Relaxed surfaces of Al7Se3As5 (Pmc21)

Miller indices refer to the conventional cell with roughly a = 15.8 Å, b = 6.9 Å, c = 6.5 Å. A slab's termination, or an adsorbate's site, needn't be the most stable one. Unless it was free, the lattice is the bulk crystal's, which may come from another functional.

A (100) slab (14 Al, 10 As and 6 Se atoms), relaxed in r2SCAN+rVV10 with the first 12 atoms held:
30
Lattice="6.5191 0 0 0 6.8839 0 0 0 27.7083" pbc="T T F"
As 0.8 1.151 12.671
Al 3.258 1.163 12.705
As 4.06 5.733 12.671
Al 6.517 5.721 12.705
Al 0.001 2.28 14.695
As 4.069 2.296 14.708
As 0.81 4.588 14.708
Al 3.26 4.604 14.695
As 0.808 1.15 16.71
Al 3.255 1.153 16.71
As 4.068 5.734 16.71
Al 6.515 5.731 16.71
Se 3.805 2.121 6.318
Se 0.545 4.763 6.318
Al 5.475 3.391 7.325
Al 2.216 3.492 7.325
Se 0.588 1.825 8.499
Se 3.848 5.059 8.499
Se 4.05 2.182 10.706
Al 6.518 2.399 10.682
Al 3.258 4.485 10.682
Se 0.79 4.702 10.706
As 4.071 2.305 18.725
As 0.812 4.579 18.725
Al 0.022 2.249 18.785
Al 3.282 4.635 18.785
Al 2.984 0.774 20.262
Al 6.244 6.11 20.262
As 0.743 1.284 20.921
As 4.002 5.6 20.921

A (010) slab (28 Al, 20 As and 12 Se atoms), relaxed in r2SCAN+rVV10:
60
Lattice="6.5191 0 0 0 15.7691 0 0 0 25.3885" pbc="T T F"
As 0.725 3.877 6.711
As 0.713 7.885 6.669
As 0.725 11.892 6.711
Se 0.707 0 6.983
Al 2.921 3.912 7.531
Al 2.911 7.885 7.463
Al 2.921 11.857 7.531
Al 0.143 5.89 7.98
Al 0.143 9.879 7.98
Se 4.047 1.894 8.091
Al 0.049 1.964 8.074
As 4.154 5.905 8.094
As 4.154 9.864 8.094
Al 0.049 13.805 8.074
Se 4.047 13.875 8.091
Al 3.245 1.841 10.408
Se 0.793 1.861 10.417
As 0.853 5.887 10.359
Al 3.308 5.874 10.441
As 0.853 9.882 10.359
Al 3.308 9.895 10.441
Se 0.793 13.909 10.417
Al 3.245 13.928 10.408
Se 4.108 0 11.527
Al 0.056 3.889 11.512
Al 0.064 7.885 11.518
Al 0.056 11.88 11.512
As 4.111 3.844 11.554
As 4.131 7.885 11.562
As 4.111 11.926 11.554
As 0.851 3.844 13.835
As 0.872 7.885 13.827
As 0.851 11.926 13.835
Se 0.848 0 13.862
Al 3.316 3.889 13.877
Al 3.323 7.885 13.871
Al 3.316 11.88 13.877
Al 0.049 5.874 14.948
Al 0.049 9.895 14.948
Al 6.504 1.841 14.981
Se 4.053 1.861 14.971
As 4.113 5.887 15.03
As 4.113 9.882 15.03
Se 4.053 13.909 14.971
Al 6.504 13.928 14.981
Se 0.787 1.894 17.298
Al 3.308 1.964 17.314
As 0.894 5.905 17.295
As 0.894 9.864 17.295
Al 3.308 13.805 17.314
Se 0.787 13.875 17.298
Al 3.403 5.89 17.409
Al 3.403 9.879 17.409
Al 6.18 3.912 17.858
Al 6.171 7.885 17.925
Al 6.18 11.857 17.858
Se 3.967 0 18.405
As 3.984 3.877 18.678
As 3.972 7.885 18.719
As 3.984 11.892 18.678

A (110) slab (28 Al, 20 As and 12 Se atoms), relaxed in r2SCAN+rVV10 with the first 22 atoms held:
60
Lattice="6.5191 0 0 0 17.2062 0 0 0 26.0391" pbc="T T F"
As 0.808 7.686 10.919
Al 3.255 7.687 10.922
Al 0.001 9.985 11.149
As 4.069 9.979 11.168
Al 3.218 14.577 11.636
Se 0.763 14.591 11.69
Se 4.065 16.725 11.917
As 0.8 3.985 12.536
Al 3.258 4.021 12.533
Al 0.001 6.292 12.761
As 4.069 6.31 12.77
As 0.81 10.897 13.269
Al 3.26 10.914 13.278
As 4.06 13.221 13.504
Al 6.517 13.185 13.506
Se 0.806 0.481 14.122
Se 4.023 2.616 14.349
Al 6.477 2.629 14.403
As 0.81 7.227 14.871
Al 3.26 7.221 14.89
As 4.068 9.52 15.12
Al 6.515 9.519 15.117
As 0.747 8.018 6.745
As 4.014 10.579 7.036
Al 2.972 8.468 7.469
Al 6.255 9.987 7.622
Se 4.014 0.228 7.91
Se 0.731 15.026 7.9
As 0.697 4.386 8.291
Al 0.103 6.716 8.737
Al 6.079 16.839 8.698
As 4.111 6.754 8.776
Al 2.916 4.662 9.026
Al 3.312 11.31 9.257
As 0.83 11.374 9.294
Se 4.006 13.627 9.532
Al 6.456 13.63 9.602
Al 3.248 0.754 10.079
Se 0.791 0.918 10.271
Al 0.02 3.231 10.313
As 4.066 3.074 10.438
As 0.806 14.132 15.601
Al 3.28 13.975 15.726
Se 4.05 16.288 15.768
Al 6.507 16.452 15.96
Al 3.197 3.576 16.437
Se 0.747 3.58 16.507
As 4.089 5.833 16.745
Al 0.052 5.896 16.782
Al 6.175 12.544 17.013
Al 2.819 0.368 17.341
As 0.852 10.452 17.263
Al 3.363 10.49 17.302
As 3.957 12.82 17.749
Se 3.99 2.181 18.14
Se 0.754 16.979 18.129
Al 2.996 7.219 18.417
Al 6.231 8.738 18.57
As 0.754 6.627 19.003
As 4.007 9.188 19.294

A (310) slab (42 Al, 30 As and 18 Se atoms), relaxed in r2SCAN+rVV10 with the first 34 atoms held:
90
Lattice="6.5191 0 0 0 25.9838 0 0 0 26.6684" pbc="T T F"
Se 4.023 2.932 11.138
Al 6.477 2.97 11.178
Al 3.218 23.014 11.312
Se 0.763 23.052 11.353
Al 6.517 6.901 11.634
As 4.06 6.891 11.668
Se 0.806 0.956 11.975
Al 0.001 10.846 12.142
As 4.069 10.866 12.141
Al 3.218 4.754 12.54
Se 0.763 4.803 12.566
As 4.068 14.814 12.637
Al 6.515 14.811 12.635
Al 3.258 8.75 13.045
As 0.8 8.72 13.065
Al 0.001 18.763 13.117
As 4.069 18.767 13.136
As 0.81 12.688 13.532
Al 3.26 12.692 13.552
As 4.06 22.735 13.604
Al 6.517 22.705 13.623
As 0.808 16.641 14.032
Al 3.255 16.644 14.034
Se 4.023 0.668 14.102
Al 6.477 0.718 14.128
As 0.81 20.589 14.527
Al 3.26 20.609 14.527
Se 4.065 4.515 14.693
As 0.8 24.564 15
Al 3.258 24.554 15.035
Se 4.023 8.403 15.315
Al 6.477 8.441 15.356
Se 0.763 2.539 15.531
Al 3.218 2.501 15.49
Se 3.895 23.81 6.42
As 3.859 1.662 7.208
As 3.892 5.499 7.718
Se 0.715 25.478 7.761
Se 0.492 21.803 7.872
Al 3.141 25.423 7.921
Al 6.068 1.495 7.95
Al 5.568 23.652 7.998
As 3.907 9.391 8.223
Al 6.093 5.365 8.491
As 3.92 13.316 8.711
Al 3.32 3.386 8.803
As 0.806 3.333 8.896
Al 6.117 9.288 8.971
As 3.923 17.243 9.187
As 0.838 7.249 9.338
Al 3.356 7.264 9.306
Al 6.127 13.217 9.472
As 0.845 11.168 9.838
Al 3.357 11.188 9.78
Al 6.144 17.163 9.932
Se 3.96 21.092 10.011
Al 6.417 21.185 9.996
Se 4.293 24.738 10.024
As 0.843 15.112 10.315
Al 3.353 15.115 10.269
Al 3.278 18.915 10.823
As 0.807 19.066 10.817
Al 0.019 12.54 15.845
As 4.066 12.389 15.852
Al 0.093 16.34 16.4
As 4.103 16.343 16.353
Se 1.033 6.717 16.645
Al 3.157 10.27 16.672
Se 0.701 10.363 16.657
Al 2.885 14.292 16.736
As 4.104 20.287 16.83
Al 0.097 20.267 16.889
Al 2.867 18.239 17.196
As 4.097 24.206 17.331
Al 0.096 24.191 17.363
As 0.664 14.212 17.482
Al 2.857 22.168 17.698
As 4.066 2.138 17.773
Al 0.061 2.085 17.865
As 0.66 18.139 17.957
Al 2.833 0.106 18.178
As 0.648 22.064 18.445
Al 2.808 3.976 18.718
Al 6.401 6.032 18.748
Al 2.309 7.803 18.67
Se 3.752 9.652 18.796
Se 3.974 5.977 18.908
As 0.632 25.956 18.95
As 0.599 3.81 19.461
Se 0.635 7.645 20.248
